Relaxed structures from a DFT study of an interstitial N2 molecule in amorphous InGaZnO4 of low density (4.75 g/cm³)

They can include metastable forms and reference structures, such as a clean host or a free molecule. Learned potentials proposed many of the starting structures, and made any amorphous part.

A periodic cell (Ga24In24N2O96Zn24), relaxed in r2SCAN:
170
Lattice="13.7055 0 0 0 13.7055 0 0 0 13.7055" pbc="T T T"
Zn 12.074 11.403 0.013
In 6.946 1.475 0.063
O 7.508 8.224 0.151
Zn 1.069 10.866 0.218
O 13.087 0.996 0.34
Ga 7.608 6.392 0.345
Ga 3.124 8.291 0.359
O 4.863 7.953 0.677
O 10.316 11.56 0.701
Ga 10.342 7.48 0.804
In 3.963 11.474 0.785
O 8.552 0.492 0.935
O 6.279 5.24 0.939
O 11.768 6.277 0.913
Zn 3.721 2.04 0.999
O 5.849 10.638 1.013
In 10.315 4.402 1.068
In 0.046 6.879 1.074
O 2.496 9.936 1.139
O 2.136 7.041 1.239
O 5.547 2.312 1.273
O 9.149 6.12 1.253
In 1.012 0.125 1.37
O 13.496 11.995 1.361
Ga 6.399 8.936 1.532
Zn 12.197 1.879 1.728
O 8.726 3.133 1.876
Zn 4.996 6.427 1.913
O 2.232 1.685 2.082
Zn 6.769 3.719 2.073
O 10.592 8.688 2.095
O 11.794 3.641 2.232
O 13.501 8.659 2.198
In 9.739 10.572 2.352
Ga 9.139 1.434 2.485
O 7.833 9.771 2.543
O 3.879 12.351 2.669
O 10.854 0.875 2.795
O 0.551 5.676 2.803
Zn 1.587 9.121 2.838
O 3.811 5.322 2.939
Ga 2.281 6.29 3.009
O 6.057 7.725 2.986
Ga 12.034 8.717 3.299
In 13.268 11.77 3.435
O 1.187 13.325 3.477
O 13.308 1.829 3.557
In 13.313 4.046 3.621
O 11.591 10.542 3.644
Ga 2.482 12.017 3.827
O 6.359 3.876 3.901
O 2.537 7.868 3.907
O 1.273 10.675 3.931
In 1.721 1.593 4.112
O 8.375 1.157 4.16
Ga 7.555 10.332 4.241
O 9.059 11.521 4.161
Zn 5.066 12.788 4.176
Ga 11.875 0.936 4.377
Zn 4.847 4.856 4.481
O 1.385 3.568 4.691
Ga 5.926 7.892 4.802
O 12.248 12.916 4.837
O 5.731 0.79 4.894
O 11.866 7.947 4.882
O 6.493 11.715 4.86
O 12.153 4.826 5.147
Zn 10.768 11.671 5.148
In 7.175 2.603 5.194
O 3.364 12.512 5.328
In 7.981 13.148 5.268
O 7.303 9.012 5.454
O 4.656 8.98 5.592
O 5.713 6.28 5.662
O 11.357 1.766 5.92
In 12.925 6.634 5.921
O 2.868 1.76 6.004
In 10.672 3.748 6.006
In 2.738 8.307 5.99
O 3.862 4.459 6.148
O 1.238 6.817 6.153
Ga 4.642 1.186 6.296
Ga 2.277 3.59 6.296
O 8.678 3.386 6.429
O 9.779 12.706 6.497
Zn 5.999 9.965 6.688
N 10.715 9.762 6.774
Ga 3.062 11.63 6.918
O 5.927 2.449 7.013
O 2.047 10.029 7.005
Ga 4.633 5.878 7.09
Zn 10.792 0.501 7.313
O 7.263 13.427 7.311
N 10.498 8.994 7.52
O 4.713 11.151 7.502
O 4.484 0.092 7.742
O 3.413 7.075 7.707
O 1.367 4.098 7.787
O 10.663 4.771 7.817
O 13.042 6.481 8.013
Zn 8.724 12.061 7.971
Zn 7.551 1.422 8.127
O 7.207 10.821 8.082
Ga 5.866 12.411 8.121
In 1.466 6.195 8.174
O 1.931 12.466 8.165
O 9.474 1.507 8.394
Zn 9.284 3.546 8.404
Ga 5.373 3.209 8.633
In 2.712 0.683 8.707
O 5.224 5.037 8.658
O 0.765 1.339 8.887
Zn 0.235 3.129 9.04
Ga 11.828 5.552 9.001
In 1.504 10.493 9.001
O 11.623 13.485 9.03
O 3.849 2.454 9.332
Zn 13.601 13.451 9.524
O 6.793 2.471 9.621
O 9.169 11.757 9.811
O 12.614 4.144 9.942
Zn 7.79 10.261 9.876
O 13.377 11.428 9.885
O 3.3 10.62 10.005
O 5.954 12.672 9.958
Zn 10.252 0.92 10.07
O 0.709 8.86 10.135
O 2.105 6.064 10.161
In 11.187 11.737 10.152
O 9.402 3.607 10.3
In 4.121 5.727 10.354
O 11.231 6.65 10.382
O 8.642 8.528 10.359
O 11.412 9.7 10.686
Zn 4.194 12.167 10.749
O 3.194 0.122 10.752
O 5.14 7.426 10.841
Ga 10.327 8.212 10.903
Ga 8.043 2.681 11.023
Zn 11.181 3.454 11.127
Ga 13.229 9.877 11.051
O 8.558 0.819 11.238
In 4.264 9.304 11.214
Ga 7.028 13.437 11.187
O 6.408 9.805 11.267
O 11.413 1.593 11.444
In 4.298 2.059 11.361
Zn 1.359 7.406 11.364
O 0.397 0.075 11.532
O 4.657 4.134 11.61
In 7.09 7.841 11.602
Ga 2.088 0.191 12.231
O 5.811 0.796 12.151
O 11.353 12.695 12.209
Ga 12.537 0.532 12.345
O 7.47 5.949 12.257
O 2.715 8.448 12.313
In 11.878 6.107 12.35
O 4.429 11.248 12.468
O 7.643 12.283 12.489
O 7.478 3.137 12.674
Zn 6.144 4.571 12.692
O 0.058 6.827 12.663
O 10.473 7.751 12.704
O 11.024 4.305 12.827
O 13.364 10.319 12.805
O 2.933 1.701 12.937
Zn 6.395 10.887 12.891
In 9.441 12.966 13.168
O 2.171 12.682 13.692

A periodic cell (Ga24In24N2O96Zn24), relaxed in HSE06:
170
Lattice="13.7055 0 0 0 13.7055 0 0 0 13.7055" pbc="T T T"
In 6.952 1.489 0.047
Zn 12.073 11.411 0.015
O 7.495 8.227 0.146
Zn 1.074 10.912 0.207
O 13.087 1.011 0.346
Ga 7.621 6.404 0.343
Ga 3.129 8.308 0.356
O 4.859 7.975 0.696
O 10.308 11.536 0.711
Ga 10.37 7.487 0.825
In 3.971 11.467 0.789
O 8.551 0.506 0.917
O 6.297 5.254 0.938
O 11.788 6.291 0.924
Zn 3.717 2.068 0.982
O 5.853 10.646 1.017
In 10.323 4.415 1.075
In 0.059 6.879 1.087
O 2.494 9.953 1.119
O 5.553 2.317 1.245
O 9.167 6.13 1.239
O 2.136 7.084 1.258
In 1.01 0.145 1.365
O 13.492 12.019 1.362
Ga 6.401 8.942 1.534
Zn 12.209 1.92 1.731
O 8.737 3.137 1.858
Zn 5.014 6.44 1.911
O 2.233 1.697 2.067
Zn 6.773 3.721 2.068
O 10.593 8.68 2.132
O 11.797 3.678 2.242
O 13.49 8.634 2.234
In 9.739 10.554 2.359
Ga 9.137 1.443 2.478
O 7.837 9.775 2.542
O 3.871 12.361 2.652
O 10.856 0.916 2.789
O 0.585 5.651 2.77
Zn 1.58 9.13 2.839
O 3.823 5.354 2.948
Ga 2.291 6.308 3.011
O 6.064 7.739 2.995
Ga 12.033 8.725 3.338
In 13.268 11.79 3.424
O 1.186 13.36 3.464
O 13.308 1.871 3.552
In 13.303 4.088 3.636
O 11.599 10.558 3.653
Ga 2.473 12.051 3.811
O 6.364 3.853 3.897
O 2.508 7.875 3.931
O 1.268 10.71 3.896
In 1.717 1.632 4.083
O 9.055 11.531 4.137
O 8.373 1.157 4.153
Ga 7.557 10.337 4.236
Zn 5.063 12.788 4.165
Ga 11.882 0.974 4.365
Zn 4.868 4.856 4.478
O 1.361 3.58 4.7
Ga 5.943 7.881 4.811
O 6.504 11.726 4.826
O 12.253 12.951 4.799
O 5.753 0.779 4.895
O 11.867 7.98 4.928
Zn 10.761 11.728 5.101
In 7.198 2.614 5.196
O 12.15 4.867 5.16
O 3.361 12.5 5.315
In 7.963 13.155 5.255
O 7.302 9.022 5.448
O 4.662 8.934 5.622
O 5.746 6.27 5.67
O 2.894 1.782 5.934
O 11.361 1.789 5.912
In 10.688 3.769 6.018
In 12.899 6.67 5.977
In 2.732 8.304 6.004
O 3.86 4.476 6.131
O 1.204 6.861 6.188
Ga 4.649 1.192 6.277
Ga 2.288 3.592 6.279
O 8.698 3.409 6.405
O 9.779 12.701 6.475
Zn 5.99 9.934 6.712
Ga 3.065 11.63 6.908
O 5.932 2.45 6.995
O 2.058 10.029 7.013
Ga 4.645 5.875 7.081
N 10.128 9.343 7.074
Zn 10.784 0.505 7.301
O 7.272 13.408 7.304
N 10.049 8.315 7.421
O 4.721 11.169 7.477
O 4.482 0.103 7.724
O 3.413 7.057 7.689
O 1.395 4.097 7.779
O 10.681 4.771 7.829
Zn 8.735 11.997 7.934
O 13.054 6.465 8.047
Zn 7.566 1.399 8.125
O 7.193 10.804 8.096
Ga 5.871 12.41 8.117
In 1.478 6.183 8.17
O 1.954 12.456 8.172
O 9.486 1.524 8.379
Zn 9.291 3.561 8.409
Ga 5.387 3.203 8.621
In 2.736 0.66 8.732
O 5.213 5.026 8.65
O 0.804 1.336 8.893
Zn 0.267 3.131 9.04
Ga 11.836 5.543 9.029
In 1.524 10.493 9.004
O 11.622 13.482 9.034
O 3.884 2.429 9.342
Zn 13.596 13.468 9.525
O 6.828 2.499 9.584
O 9.203 11.72 9.774
O 12.627 4.128 9.945
Zn 7.807 10.251 9.883
O 13.383 11.433 9.88
O 3.319 10.605 10.005
O 5.951 12.685 9.952
Zn 10.256 0.929 10.063
O 2.131 6.072 10.147
In 11.2 11.732 10.14
O 0.73 8.884 10.152
O 9.421 3.6 10.306
In 4.135 5.73 10.348
O 11.245 6.645 10.412
O 8.661 8.518 10.383
O 11.427 9.701 10.684
O 3.195 0.114 10.767
O 5.159 7.425 10.813
Zn 4.197 12.158 10.762
Ga 10.348 8.214 10.927
Ga 8.051 2.681 11.005
Ga 13.239 9.896 11.049
O 8.542 0.824 11.198
Zn 11.195 3.457 11.153
In 4.28 9.294 11.202
Ga 7.021 13.449 11.184
O 6.412 9.793 11.275
O 11.409 1.592 11.45
In 4.299 2.078 11.367
Zn 1.371 7.402 11.366
O 0.385 0.094 11.542
O 4.662 4.148 11.607
In 7.094 7.837 11.593
O 5.815 0.817 12.142
Ga 2.078 0.215 12.228
O 11.331 12.705 12.223
O 7.477 5.962 12.26
O 2.76 8.419 12.303
Ga 12.526 0.539 12.357
In 11.897 6.122 12.375
O 4.429 11.241 12.481
O 7.648 12.293 12.477
O 7.474 3.133 12.649
Zn 6.157 4.58 12.69
O 0.078 6.811 12.682
O 10.511 7.774 12.728
O 11.049 4.327 12.848
O 13.372 10.341 12.799
O 2.927 1.728 12.915
Zn 6.398 10.89 12.892
In 9.432 12.937 13.195
O 2.169 12.717 13.693
